Relaxed point defects in Ag2CaC2O6 (R-3)

Each is one defect in a periodic cell, named by the atoms that it adds and removes. Nearby atoms may have rearranged, and its site needn't be the most stable one. Unless it was free, the lattice is the bulk crystal's, which may come from another functional.

One Ag vacancy (Ag11C12Ca6O36, charge -1), loosely relaxed in r2SCAN:
65
Lattice="-2.5915 -7.4811 5.9135 -7.7746 1.4962 5.9135 -7.7746 -1.4962 -5.9135" pbc="T T T"
Ca -7.771 -1.497 -5.856
O -11.285 -3.995 -1.565
C -10.391 -3.045 -1.475
C -5.156 -2.984 -1.474
O -9.15 -3.324 -1.428
O -10.803 -1.819 -1.436
O -5.553 -1.776 -1.432
Ca -7.739 -4.441 -0.021
Ca -10.326 -0.061 -0.016
O -9.84 -7.155 1.363
C -10.301 -5.959 1.382
O -11.58 -5.756 1.373
O -6.466 -5.781 1.431
O -9.49 -4.951 1.42
O -12.485 -2.759 1.415
O -2.183 -2.67 1.385
C -12.943 -1.55 1.392
C -2.637 -1.457 1.389
O -14.208 -1.339 1.367
O -3.914 -1.252 1.41
O -12.115 -0.555 1.395
O -1.826 -0.463 1.378
O -7.313 -2.713 1.492
C -7.752 -1.498 1.486
O -9.021 -1.271 1.481
O -6.921 -0.509 1.5
Ag -10.362 -2.996 2.419
Ag -5.151 -3.008 2.407
Ag -7.804 -7.571 2.457
Ag -12.872 -7.459 2.469
Ag -15.602 -2.903 2.458
Ag -12.98 -4.506 3.528
Ag -7.799 -4.491 3.501
Ag -2.551 -4.498 3.55
Ag -10.37 0.001 3.532
Ag -5.154 -0.001 3.502
C -10.387 -5.95 4.45
O -10.78 -4.709 4.387
O -11.66 -1.776 4.378
O -16.407 -6.969 4.465
O -6.037 -6.967 4.471
O -11.235 -6.901 4.49
O -14.283 -6.265 4.499
O -9.114 -6.19 4.475
O -3.923 -6.232 4.474
C -15.548 -6.005 4.494
C -5.193 -5.991 4.474
O -15.952 -4.779 4.499
O -5.622 -4.773 4.463
O -13.776 -2.471 4.455
O -8.59 -2.458 4.521
O -6.49 -1.699 4.511
C -7.759 -1.471 4.512
O -8.197 -0.256 4.485
Ca -7.83 -7.474 5.889
Ca -10.373 -2.983 5.9
Ca -5.183 -3.01 5.909
O -7.325 -5.685 7.349
C -12.974 -4.524 7.341
O -12.128 -3.546 7.334
O -12.543 -5.743 7.358
C -7.767 -4.473 7.365
O -9.043 -4.247 7.363
O -6.942 -3.479 7.39
Ag -10.379 -5.975 8.342

One Ca vacancy (Ag12C12Ca5O36, charge -2), loosely relaxed in r2SCAN:
65
Lattice="-2.5915 -7.4811 5.9135 -7.7746 1.4962 5.9135 -7.7746 -1.4962 -5.9135" pbc="T T T"
Ag -7.693 -1.51 -2.589
O -10.953 -1.651 -1.502
O -11.248 -3.863 -1.404
C -5.106 -3.108 -1.377
C -10.455 -2.838 -1.385
O -9.189 -2.997 -1.251
O -5.537 -1.911 -1.272
Ca -12.963 -4.488 0.011
Ca -7.825 -4.374 -0.03
Ca -5.11 -0.094 0.07
O -12.486 -2.626 1.246
O -4.475 -4.839 1.34
O -7.422 -2.564 1.336
O -3.791 -1.478 1.34
O -9.579 -4.856 1.433
C -7.844 -1.352 1.392
O -12.071 -0.436 1.442
O -7.003 -0.375 1.407
O -10.01 -7.057 1.505
C -10.403 -5.857 1.513
O -6.56 -5.62 1.544
C -2.534 -1.711 1.537
C -12.913 -1.428 1.492
O -9.116 -1.11 1.456
O -11.689 -5.598 1.603
O -2.127 -2.955 1.599
O -1.686 -0.775 1.674
O -14.132 -1.227 1.792
Ag -12.753 -7.646 1.986
Ag -7.872 -7.5 2.258
Ag -15.428 -3.026 2.268
Ag -10.387 -2.901 2.43
Ag -5.298 -2.951 2.473
Ag -7.664 -4.582 3.497
Ag -12.817 -4.498 3.47
Ag -10.296 -0.006 3.539
Ag -2.676 -4.419 3.658
O -3.959 -6.242 4.039
Ag -5.449 0.173 3.955
O -16.444 -6.686 4.286
O -15.972 -4.513 4.307
O -6.483 -1.883 4.342
O -8.974 -6.349 4.442
C -5.163 -6.075 4.421
C -15.58 -5.762 4.376
O -8.583 -2.666 4.437
O -11.606 -1.849 4.396
C -7.775 -1.645 4.414
O -11.079 -7.101 4.53
O -5.987 -7.074 4.489
C -10.247 -6.117 4.516
O -14.32 -6.01 4.537
O -8.191 -0.456 4.459
O -10.68 -4.906 4.557
O -13.701 -2.61 4.558
O -5.582 -4.888 4.728
Ca -12.99 -7.384 5.819
Ca -10.333 -3.091 5.945
O -12.628 -5.538 7.133
O -9.002 -4.473 7.197
C -7.731 -4.629 7.297
C -13.058 -4.347 7.278
O -6.941 -3.604 7.283
O -7.232 -5.816 7.413
Ag -10.455 -6.017 8.502

One Ca vacancy (Ag12C12Ca5O36, charge -1, atomic moments summing to 1 μB), loosely relaxed in r2SCAN:
65
Lattice="-2.5915 -7.4811 5.9135 -7.7746 1.4962 5.9135 -7.7746 -1.4962 -5.9135" pbc="T T T"
Ag -7.629 -1.507 -2.539
O -11.28 -3.888 -1.455
O -11.101 -1.66 -1.502
C -5.066 -3.102 -1.375
C -10.543 -2.822 -1.397
O -5.472 -1.898 -1.268
O -9.274 -2.917 -1.23
Ca -7.831 -4.304 -0.06
Ca -12.959 -4.496 0.01
Ca -5.113 -0.063 0.067
O -12.527 -2.609 1.215
O -4.494 -4.871 1.335
O -7.402 -2.525 1.32
O -3.808 -1.463 1.344
O -9.589 -4.835 1.423
C -7.841 -1.323 1.417
O -12.091 -0.428 1.449
O -7.01 -0.333 1.436
O -10.052 -7.035 1.454
C -10.418 -5.822 1.5
O -6.598 -5.612 1.508
C -2.565 -1.724 1.535
C -12.935 -1.413 1.491
O -9.114 -1.095 1.516
O -11.701 -5.566 1.63
O -2.165 -2.965 1.594
O -1.694 -0.799 1.679
Ag -12.602 -7.672 1.823
O -14.157 -1.21 1.809
Ag -7.912 -7.485 2.163
Ag -15.469 -3.006 2.157
Ag -5.29 -2.984 2.439
Ag -10.427 -2.885 2.423
Ag -7.647 -4.606 3.486
Ag -12.819 -4.483 3.507
Ag -10.249 -0.032 3.635
Ag -2.624 -4.441 3.769
O -3.936 -6.248 4.014
Ag -5.637 0.216 4.148
O -16.443 -6.658 4.302
O -15.924 -4.506 4.321
O -6.449 -1.903 4.304
O -8.976 -6.369 4.396
C -5.142 -6.088 4.41
C -15.544 -5.752 4.387
O -11.566 -1.868 4.404
C -7.74 -1.677 4.427
O -11.076 -7.136 4.505
O -5.961 -7.087 4.479
C -10.249 -6.144 4.498
O -14.301 -6.038 4.528
O -8.55 -2.68 4.467
O -13.679 -2.586 4.547
O -8.127 -0.472 4.502
O -10.69 -4.94 4.575
O -5.554 -4.905 4.738
Ca -12.983 -7.427 5.822
Ca -10.328 -3.149 5.972
O -12.685 -5.562 7.127
O -8.933 -4.517 7.207
C -7.66 -4.639 7.323
C -13.095 -4.363 7.261
O -6.901 -3.588 7.339
O -7.123 -5.81 7.423
Ag -10.538 -6.013 8.428

One interstitial O atom (Ag12C12Ca6O37, charge -2), loosely relaxed in r2SCAN:
67
Lattice="-2.5915 -7.4811 5.9135 -7.7746 1.4962 5.9135 -7.7746 -1.4962 -5.9135" pbc="T T T"
Ag -7.563 -1.428 -2.372
O -10.75 -1.625 -1.753
C -10.35 -2.837 -1.527
O -11.219 -3.786 -1.417
O -9.094 -3.09 -1.417
O -5.516 -1.781 -1.161
C -5.07 -2.986 -1.11
O -5.871 -3.976 -0.973
Ca -7.844 -4.415 0.016
Ca -13.007 -4.189 0.01
O -13.443 -1.849 0.006
Ca -15.286 -0.331 0.036
O -9.955 -7.164 1.228
O -1.711 -0.698 1.224
C -10.398 -5.957 1.339
O -7.402 -2.571 1.276
C -13.067 -1.594 1.316
C -7.811 -1.357 1.317
O -9.076 -1.103 1.301
O -11.667 -5.723 1.363
O -9.564 -4.97 1.439
C -2.57 -1.636 1.397
O -3.832 -1.362 1.426
O -12.094 -0.594 1.405
O -6.958 -0.385 1.406
O -4.414 -5.025 1.544
O -6.559 -5.699 1.564
O -2.17 -2.861 1.56
O -12.558 -2.807 1.837
O -14.258 -1.186 1.985
Ag -12.738 -7.602 2.212
Ag -7.853 -7.658 2.274
Ag -5.277 -2.998 2.322
Ag -15.437 -3.048 2.419
Ag -10.378 -2.859 2.373
Ag -10.564 -0.056 3.344
Ag -12.992 -4.318 3.471
Ag -7.568 -4.634 3.573
Ag -5.329 0.019 3.559
Ag -2.754 -4.392 3.685
O -6.662 -2.047 4.081
O -16.025 -4.556 4.301
O -8.779 -2.704 4.283
C -7.902 -1.738 4.26
O -11.165 -7.078 4.436
O -3.773 -6.388 4.442
O -14.298 -5.972 4.44
C -15.575 -5.777 4.401
O -8.281 -0.52 4.41
O -5.927 -6.995 4.543
O -16.395 -6.75 4.463
O -9.084 -6.243 4.505
C -10.368 -6.06 4.529
C -5.029 -6.067 4.546
O -10.864 -4.885 4.642
O -5.376 -4.828 4.622
O -11.572 -1.698 4.715
Ca -13.109 -7.458 5.783
Ca -7.701 -7.441 5.977
Ca -10.351 -3.108 5.995
O -7.063 -3.565 7.088
O -12.68 -5.691 7.247
C -7.795 -4.595 7.319
C -13.063 -4.474 7.387
O -9.079 -4.477 7.363
O -7.253 -5.759 7.505
Ag -10.546 -6.03 8.441

One interstitial O atom (Ag12C12Ca6O37, charge -1, atomic moments summing to 0.9 μB), loosely relaxed in r2SCAN:
67
Lattice="-2.5915 -7.4811 5.9135 -7.7746 1.4962 5.9135 -7.7746 -1.4962 -5.9135" pbc="T T T"
Ag -7.491 -1.407 -2.434
O -10.763 -1.613 -1.72
O -9.055 -3.045 -1.494
C -10.324 -2.818 -1.525
O -11.167 -3.78 -1.362
C -5.082 -2.982 -1.172
O -5.513 -1.765 -1.245
O -5.9 -3.957 -1.048
Ca -7.859 -4.405 -0.002
Ca -12.991 -4.232 0.011
Ca -15.357 -0.266 -0.004
O -13.542 -1.833 0.06
O -9.979 -7.188 1.296
O -7.409 -2.562 1.256
C -13.075 -1.601 1.34
C -7.822 -1.351 1.32
O -9.091 -1.103 1.326
O -1.709 -0.698 1.253
C -10.411 -5.967 1.371
O -11.678 -5.729 1.4
O -9.569 -4.989 1.431
C -2.565 -1.644 1.405
O -3.828 -1.377 1.431
O -12.185 -0.557 1.424
O -6.974 -0.376 1.405
O -4.428 -5.023 1.511
O -2.158 -2.87 1.547
O -6.574 -5.688 1.559
O -12.545 -2.785 1.842
O -14.328 -1.259 2.008
Ag -12.778 -7.61 2.223
Ag -7.823 -7.594 2.264
Ag -5.289 -3.002 2.306
Ag -15.458 -3.116 2.432
Ag -10.36 -2.866 2.393
Ag -10.492 -0.03 3.404
Ag -12.969 -4.335 3.469
Ag -7.566 -4.616 3.587
Ag -2.766 -4.377 3.634
Ag -5.319 0.011 3.634
O -6.635 -2.025 4.085
O -16.029 -4.571 4.29
O -8.755 -2.689 4.284
C -7.878 -1.723 4.264
O -11.131 -7.141 4.436
O -3.778 -6.374 4.435
O -14.286 -5.969 4.442
C -15.564 -5.785 4.402
O -8.257 -0.505 4.418
O -5.934 -6.975 4.544
O -16.374 -6.767 4.478
O -9.059 -6.292 4.451
C -10.342 -6.11 4.513
C -5.034 -6.05 4.543
O -10.845 -4.942 4.642
O -5.373 -4.809 4.618
O -11.586 -1.7 4.68
Ca -13.097 -7.442 5.804
Ca -7.694 -7.458 5.989
Ca -10.36 -3.117 5.974
O -7.033 -3.579 7.116
O -12.703 -5.695 7.279
C -7.788 -4.6 7.328
C -13.078 -4.471 7.385
O -9.069 -4.458 7.353
O -7.269 -5.773 7.516
Ag -10.543 -6.008 8.411

One interstitial Ag atom (Ag13C12Ca6O36, charge +1), relaxed in r2SCAN:
67
Lattice="-2.5915 -7.4811 5.9135 -7.7746 1.4962 5.9135 -7.7746 -1.4962 -5.9135" pbc="T T T"
Ag -7.639 -1.459 -2.402
O -11.01 -4.098 -1.55
O -8.894 -3.364 -1.613
C -10.173 -3.118 -1.536
O -10.583 -1.908 -1.454
C -5.123 -3.101 -1.38
O -5.53 -1.91 -1.217
Ca -7.804 -4.564 0.059
Ca -10.388 -0.255 0.13
O -12.6 -2.342 0.858
O -10.103 -6.99 1.27
O -2.292 -2.556 1.28
C -13.103 -1.228 1.29
O -6.957 -0.617 1.3
O -6.339 -5.853 1.371
C -10.529 -5.787 1.367
O -11.808 -5.55 1.404
O -9.691 -4.799 1.432
C -7.761 -1.609 1.425
C -2.702 -1.349 1.442
O -1.874 -0.369 1.449
O -12.32 -0.219 1.45
O -7.314 -2.823 1.483
O -9.033 -1.403 1.501
O -14.37 -1.129 1.552
O -3.973 -1.13 1.603
Ag -5.105 -3.107 2.129
Ag -15.771 -2.984 2.348
Ag -7.97 -7.309 2.436
Ag -12.983 -7.384 2.47
Ag -13.046 -3.838 2.564
Ag -10.384 -2.938 2.6
Ag -2.48 -4.646 3.522
Ag -7.912 -4.4 3.549
Ag -5.016 -0.017 3.509
Ag -10.478 0.1 3.64
O -5.722 -4.667 4.237
O -11.631 -1.856 4.35
O -6.569 -1.615 4.262
O -6.142 -6.853 4.427
O -9.102 -6.323 4.351
C -5.296 -5.876 4.415
C -7.824 -1.377 4.392
O -8.266 -0.162 4.393
O -16.468 -7.09 4.451
O -11.22 -7.044 4.525
O -14.311 -6.55 4.495
C -15.563 -6.18 4.526
C -10.359 -6.089 4.547
O -13.737 -2.603 4.542
O -8.654 -2.365 4.512
O -4.041 -6.1 4.562
O -15.86 -4.939 4.614
O -10.731 -4.869 4.76
Ag -12.967 -4.834 4.932
Ca -5.181 -2.884 5.559
Ca -7.776 -7.447 5.93
Ca -2.732 -7.404 5.91
Ca -10.304 -2.953 5.989
O -7.249 -5.525 7.132
O -6.984 -3.297 7.092
C -7.736 -4.35 7.236
C -12.858 -4.646 7.435
O -12.471 -5.88 7.522
O -9 -4.18 7.474
O -11.978 -3.69 7.473
Ag -10.205 -6.079 8.283

One interstitial C atom (Ag12C13Ca6O36, charge +4), loosely relaxed in r2SCAN:
67
Lattice="-2.5915 -7.4811 5.9135 -7.7746 1.4962 5.9135 -7.7746 -1.4962 -5.9135" pbc="T T T"
Ag -8.06 -1.203 -2.45
O -8.872 -3.265 -1.766
C -10.15 -3.091 -1.505
C -5.106 -2.656 -1.454
O -5.776 -1.628 -1.46
O -10.585 -1.881 -1.402
O -10.92 -4.098 -1.339
Ca -7.854 -4.527 -0.039
Ca -10.395 -0.043 0.038
O -6.305 -5.718 1.148
O -7.443 -2.618 1.213
O -11.522 -5.882 1.378
C -7.836 -1.413 1.423
O -12.149 -0.737 1.384
O -1.808 -0.521 1.407
C -10.26 -6.084 1.512
O -9.439 -5.09 1.531
O -4.249 -4.913 1.507
O -2.176 -2.717 1.524
C -2.638 -1.506 1.467
O -3.907 -1.295 1.473
O -7.007 -0.437 1.457
O -9.793 -7.293 1.644
O -14.362 -1.187 1.592
O -9.115 -1.18 1.604
C -13.145 -1.394 1.673
Ag -13.028 -7.521 2.118
O -12.843 -2.74 2.233
Ag -5.377 -3.011 2.297
Ag -7.642 -7.207 2.446
Ag -15.702 -3.171 2.415
Ag -10.165 -3.033 2.356
C -13.66 -3.191 3.222
Ag -2.733 -4.643 3.401
Ag -7.754 -4.507 3.445
Ag -9.934 0.06 3.508
Ag -4.999 -0.053 3.678
Ag -12.921 -5.051 3.758
O -6.139 -7.156 4.223
O -10.835 -4.509 4.25
O -13.772 -2.393 4.275
O -11.415 -6.64 4.407
C -5.312 -6.157 4.39
C -15.755 -6.101 4.415
O -8.461 -2.56 4.445
O -6.322 -1.874 4.358
O -14.485 -6.354 4.504
O -4.05 -6.383 4.451
C -10.457 -5.747 4.462
O -5.763 -4.959 4.502
O -16.206 -4.908 4.517
C -7.59 -1.608 4.512
O -11.696 -1.443 4.59
O -9.258 -6.055 4.66
O -7.973 -0.406 4.724
Ca -5.055 -3.186 5.788
Ca -2.645 -7.449 5.916
Ca -10.291 -2.864 5.868
Ca -7.807 -7.38 5.984
O -12.347 -5.623 7.164
C -12.82 -4.424 7.216
O -6.946 -3.37 7.217
O -7.328 -5.571 7.293
C -7.779 -4.368 7.26
O -9.039 -4.143 7.301
Ag -10.336 -5.877 8.277
O -8.77 -5.611 10.139

One interstitial C atom (Ag12C13Ca6O36, charge +2), loosely relaxed in r2SCAN:
67
Lattice="-2.5915 -7.4811 5.9135 -7.7746 1.4962 5.9135 -7.7746 -1.4962 -5.9135" pbc="T T T"
Ag -7.945 -1.26 -2.437
O -8.927 -3.188 -1.626
C -10.198 -2.993 -1.444
C -5.057 -2.716 -1.418
O -10.657 -1.782 -1.444
O -5.698 -1.66 -1.419
O -10.983 -3.988 -1.254
Ca -7.848 -4.542 -0.071
O -6.338 -5.682 1.204
O -7.48 -2.694 1.275
O -1.823 -0.582 1.329
O -11.588 -5.903 1.368
C -2.66 -1.554 1.439
C -7.872 -1.474 1.396
O -12.147 -0.556 1.386
O -7.045 -0.5 1.353
C -10.318 -6.089 1.469
O -9.507 -5.085 1.464
O -4.25 -4.93 1.451
O -2.211 -2.766 1.538
O -3.928 -1.325 1.458
O -9.841 -7.29 1.585
O -9.151 -1.234 1.57
O -14.331 -1.112 1.55
C -13.102 -1.289 1.673
O -12.749 -2.549 2.239
Ag -12.999 -7.631 2.327
Ag -15.668 -3.08 2.328
Ag -5.337 -3.028 2.303
Ag -7.661 -7.217 2.412
Ag -10.239 -3.06 2.413
C -13.661 -3.123 3.147
Ag -2.73 -4.559 3.437
Ag -7.8 -4.501 3.384
Ag -12.923 -5.035 3.517
Ag -9.964 0.062 3.47
Ag -5.086 -0.006 3.666
O -6.125 -7.144 4.259
O -10.809 -4.581 4.322
O -13.709 -2.394 4.287
O -6.353 -1.88 4.342
O -11.331 -6.737 4.437
O -4.044 -6.335 4.443
C -5.31 -6.133 4.379
O -5.776 -4.935 4.433
O -8.493 -2.551 4.44
C -15.73 -6.065 4.489
C -10.414 -5.816 4.481
O -16.171 -4.858 4.537
C -7.617 -1.607 4.493
O -14.473 -6.325 4.613
O -9.187 -6.098 4.636
O -11.638 -1.482 4.649
O -7.99 -0.396 4.686
Ca -5.082 -3.206 5.759
Ca -12.961 -7.458 5.93
Ca -2.664 -7.439 5.893
Ca -10.263 -2.95 5.9
Ca -7.79 -7.389 5.982
O -6.89 -3.482 7.121
O -12.413 -5.634 7.237
C -12.85 -4.425 7.237
C -7.723 -4.454 7.255
O -8.986 -4.216 7.293
O -7.29 -5.667 7.379
Ag -10.288 -5.917 8.28
O -8.785 -5.549 10.229

One interstitial C atom (Ag12C13Ca6O36, charge +3, atomic moments summing to 0.9 μB), loosely relaxed in r2SCAN:
67
Lattice="-2.5915 -7.4811 5.9135 -7.7746 1.4962 5.9135 -7.7746 -1.4962 -5.9135" pbc="T T T"
Ag -8.002 -1.215 -2.436
O -8.89 -3.23 -1.718
C -10.162 -3.036 -1.477
C -5.083 -2.679 -1.426
O -10.606 -1.823 -1.441
O -5.746 -1.643 -1.43
O -10.936 -4.033 -1.26
Ca -7.873 -4.535 -0.049
Ca -10.398 -0.015 0.023
O -6.345 -5.698 1.171
O -7.467 -2.652 1.233
O -11.569 -5.875 1.401
O -4.265 -4.924 1.443
C -7.847 -1.437 1.404
O -12.183 -0.66 1.358
O -1.806 -0.564 1.359
O -7.015 -0.466 1.409
C -10.303 -6.084 1.501
O -9.478 -5.092 1.512
O -2.183 -2.752 1.55
C -2.64 -1.539 1.458
O -3.91 -1.323 1.472
O -9.841 -7.294 1.603
O -14.373 -1.181 1.594
O -9.128 -1.194 1.58
C -13.145 -1.361 1.676
Ag -13.013 -7.596 2.225
O -12.794 -2.652 2.247
Ag -5.355 -3.032 2.305
Ag -7.652 -7.224 2.413
Ag -15.673 -3.149 2.395
Ag -10.186 -3.037 2.374
C -13.645 -3.163 3.208
Ag -2.771 -4.586 3.427
Ag -7.774 -4.515 3.412
Ag -9.941 0.064 3.476
Ag -12.902 -5.046 3.674
Ag -5.043 -0.028 3.668
O -6.129 -7.163 4.247
O -10.798 -4.533 4.286
O -13.744 -2.395 4.294
O -6.332 -1.886 4.347
O -11.384 -6.667 4.42
O -4.045 -6.367 4.442
C -5.311 -6.156 4.388
C -15.736 -6.068 4.434
O -8.474 -2.561 4.438
O -14.469 -6.335 4.527
C -10.431 -5.775 4.479
O -5.771 -4.959 4.475
O -16.169 -4.864 4.497
C -7.599 -1.614 4.497
O -11.669 -1.455 4.629
O -9.228 -6.09 4.666
O -7.972 -0.406 4.696
Ca -5.067 -3.204 5.773
Ca -2.65 -7.45 5.899
Ca -10.274 -2.9 5.894
Ca -7.785 -7.388 5.992
O -12.402 -5.63 7.171
C -12.855 -4.424 7.203
O -6.915 -3.394 7.189
O -7.29 -5.595 7.305
C -7.743 -4.392 7.259
O -9.005 -4.17 7.307
Ag -10.32 -5.888 8.264
O -8.772 -5.565 10.191

One interstitial C atom (Ag12C13Ca6O36, charge +1, atomic moments summing to 0.8 μB), loosely relaxed in r2SCAN:
67
Lattice="-2.5915 -7.4811 5.9135 -7.7746 1.4962 5.9135 -7.7746 -1.4962 -5.9135" pbc="T T T"
Ag -7.869 -1.318 -2.432
O -8.981 -3.114 -1.479
O -10.742 -1.742 -1.459
C -10.259 -2.942 -1.406
C -5.078 -2.781 -1.404
O -5.656 -1.669 -1.42
O -11.043 -3.953 -1.282
Ca -7.802 -4.535 -0.094
O -6.326 -5.677 1.239
O -11.561 -5.892 1.28
O -7.44 -2.728 1.307
C -10.296 -6.073 1.429
C -7.853 -1.513 1.391
O -14.221 -1.011 1.433
O -1.832 -0.55 1.352
O -7.029 -0.531 1.35
O -9.487 -5.066 1.451
O -4.234 -4.936 1.463
C -2.654 -1.534 1.456
O -9.131 -1.279 1.528
O -3.924 -1.328 1.469
O -12.031 -0.498 1.464
O -9.829 -7.274 1.565
O -2.192 -2.743 1.55
C -13.021 -1.237 1.659
O -12.707 -2.483 2.227
Ag -12.979 -7.553 2.313
Ag -15.676 -3.025 2.285
Ag -5.312 -3.037 2.341
Ag -7.653 -7.227 2.404
Ag -10.31 -3.075 2.419
C -13.686 -3.107 3.071
Ag -7.814 -4.521 3.404
Ag -2.661 -4.51 3.464
Ag -10.052 0.017 3.462
Ag -12.981 -5.022 3.563
Ag -5.135 -0.011 3.584
O -6.098 -7.094 4.289
O -13.709 -2.372 4.338
O -11.338 -6.753 4.372
O -4.009 -6.297 4.412
C -5.275 -6.088 4.37
O -5.732 -4.886 4.405
O -10.734 -4.612 4.387
O -8.533 -2.547 4.405
O -6.4 -1.853 4.356
C -15.742 -6.104 4.546
C -10.394 -5.856 4.461
C -7.666 -1.595 4.486
O -9.173 -6.204 4.584
O -16.177 -4.899 4.637
O -14.491 -6.379 4.666
O -11.632 -1.512 4.652
O -8.062 -0.39 4.684
Ca -5.112 -3.151 5.784
Ca -12.925 -7.461 5.916
Ca -2.683 -7.431 5.894
Ca -10.266 -2.944 5.912
Ca -7.778 -7.422 5.968
O -6.953 -3.581 6.978
O -12.405 -5.636 7.224
C -7.775 -4.52 7.235
C -12.838 -4.424 7.247
O -9.04 -4.277 7.305
O -7.35 -5.733 7.44
Ag -10.315 -5.976 8.311
O -8.807 -5.573 10.246

O in place of one Ag atom (Ag11C12Ca6O37, charge +1), loosely relaxed in r2SCAN:
66
Lattice="-2.5915 -7.4811 5.9135 -7.7746 1.4962 5.9135 -7.7746 -1.4962 -5.9135" pbc="T T T"
Ca -7.821 -1.509 -5.865
O -6.145 -1.022 -1.948
O -6.091 -3.78 -1.566
O -9.191 -3.396 -1.468
C -10.432 -3.116 -1.522
O -5.009 -1.745 -1.459
O -10.857 -1.901 -1.426
Ca -7.744 -4.431 -0.028
Ca -10.33 -0.154 -0.019
O -11.473 -5.748 1.232
O -2.353 -2.707 1.293
O -14.187 -1.347 1.295
O -9.768 -7.166 1.388
C -10.221 -5.96 1.402
O -6.539 -5.949 1.382
O -12.441 -2.734 1.427
O -7.229 -2.666 1.41
C -12.93 -1.534 1.4
C -2.724 -1.472 1.353
O -3.977 -1.17 1.393
O -1.835 -0.537 1.41
C -7.687 -1.463 1.501
O -8.96 -1.255 1.487
O -12.113 -0.527 1.494
O -9.394 -4.971 1.585
O -6.874 -0.464 1.611
O -14.651 -4.799 1.669
Ag -15.764 -2.766 2.346
Ag -7.737 -7.408 2.433
Ag -5.132 -3.006 2.359
Ag -10.334 -2.94 2.393
Ag -12.788 -7.511 2.462
Ag -13.095 -4.718 3.287
Ag -7.895 -4.616 3.538
Ag -10.286 0 3.48
Ag -2.522 -4.535 3.625
Ag -5.182 -0.055 3.556
O -3.548 -2.569 4.244
O -11.192 -4.692 4.292
O -16.466 -7.007 4.424
O -6.088 -6.96 4.384
O -11.277 -6.942 4.394
C -5.255 -5.968 4.42
O -5.705 -4.757 4.398
O -11.618 -2.036 4.434
C -12.805 -1.64 4.4
O -3.987 -6.202 4.473
O -8.63 -2.555 4.468
O -6.546 -1.758 4.535
C -7.813 -1.549 4.521
O -8.271 -0.342 4.548
O -14.335 -6.347 4.585
C -15.588 -6.056 4.551
C -10.648 -5.85 4.569
O -15.969 -4.829 4.609
O -9.454 -5.786 5.062
Ca -7.89 -7.287 5.94
Ca -10.309 -3.191 5.943
Ca -5.176 -3.008 5.874
O -12.265 -3.585 7.205
O -12.522 -5.806 7.33
C -13.016 -4.62 7.276
O -7.164 -5.519 7.354
C -7.667 -4.35 7.502
O -8.935 -4.153 7.559
Ag -10.369 -5.922 8.356

O in place of one Ag atom (Ag11C12Ca6O37, charge -1), loosely relaxed in r2SCAN:
66
Lattice="-2.5915 -7.4811 5.9135 -7.7746 1.4962 5.9135 -7.7746 -1.4962 -5.9135" pbc="T T T"
O -6.226 -1.075 -1.749
O -11.251 -4.02 -1.555
O -9.102 -3.382 -1.521
C -10.349 -3.084 -1.494
O -4.945 -1.766 -1.528
O -5.99 -3.797 -1.422
O -10.74 -1.858 -1.406
Ca -7.736 -4.457 -0.023
Ca -10.333 -0.116 0.006
Ca -0.088 -0.044 0.029
O -2.344 -2.691 1.25
O -9.927 -7.177 1.258
C -10.341 -5.973 1.324
O -11.601 -5.71 1.289
C -2.755 -1.469 1.346
O -14.268 -1.353 1.309
O -6.461 -5.838 1.393
O -9.48 -4.998 1.439
O -12.535 -2.754 1.404
C -12.999 -1.543 1.351
O -4.022 -1.216 1.449
O -12.176 -0.548 1.352
O -1.905 -0.502 1.361
O -7.342 -2.731 1.466
C -7.779 -1.519 1.508
O -9.054 -1.297 1.546
O -6.954 -0.532 1.524
Ag -7.85 -7.431 2.38
Ag -10.404 -3.058 2.364
Ag -5.143 -3.094 2.359
Ag -15.751 -2.824 2.409
Ag -12.786 -7.471 2.52
Ag -7.879 -4.661 3.445
Ag -13.201 -4.541 3.364
Ag -5.093 0.04 3.5
Ag -10.313 0.073 3.477
Ag -2.507 -4.482 3.554
O -11.153 -4.679 4.304
O -3.927 -6.173 4.426
O -5.656 -4.738 4.376
O -11.517 -2.025 4.385
O -6.449 -1.678 4.421
C -12.716 -1.619 4.431
O -16.452 -7.005 4.501
O -11.209 -6.916 4.495
C -5.201 -5.95 4.464
C -7.728 -1.532 4.494
O -8.24 -0.346 4.499
O -6.022 -6.932 4.573
O -14.311 -6.355 4.552
C -15.569 -6.065 4.568
C -10.589 -5.81 4.611
O -15.935 -4.829 4.61
O -8.486 -2.575 4.556
O -9.381 -5.719 5.085
Ca -7.918 -7.351 5.913
Ca -10.229 -3.188 5.91
Ca -5.21 -2.987 5.852
O -12.129 -3.597 7.221
C -12.963 -4.574 7.291
O -12.523 -5.789 7.353
O -7.286 -5.592 7.393
O -6.933 -3.377 7.431
C -7.738 -4.397 7.486
O -9.005 -4.171 7.633
Ag -10.344 -6.001 8.357
